Relaxed structures from a DFT study of gaseous BCl(AsH3); name: (arsine)chloroboron

They can include metastable forms and fragments. An ion may have rearranged or come apart. Learned potentials proposed many of the starting structures.

The neutral form of BCl(AsH3) (1 As, 1 B, 1 Cl and 3 H atoms, singlet), relaxed in ωB97X-D3(BJ):
6
pbc="F F F"
B -1.798 0.473 -1.154
Cl -1.851 2.113 -1.656
As 0.756 -0.096 0.483
H -0.108 -0.857 1.462
H 2.033 -0.336 1.274
H 0.967 -1.298 -0.409

The cation of BCl(AsH3) (1 As, 1 B, 1 Cl and 3 H atoms, charge +1, doublet), relaxed in ωB97X-D3(BJ):
6
pbc="F F F"
B -1.181 0.473 -0.792
Cl -1.247 2.073 -1.241
As 0.323 -0.411 0.289
H -0.26 -1.022 1.516
H 1.481 0.428 0.731
H 0.885 -1.54 -0.503

The anion of BCl(AsH3) (1 As, 1 B, 1 Cl and 3 H atoms, charge -1, doublet), relaxed in ωB97X-D3(BJ):
6
pbc="F F F"
B -0.078 0.348 0.844
Cl 0.579 -0.718 2.235
As -0.07 -0.649 -0.942
H -1.096 0.931 1.125
H 1.343 -0.364 -1.456
H -0.678 0.452 -1.805
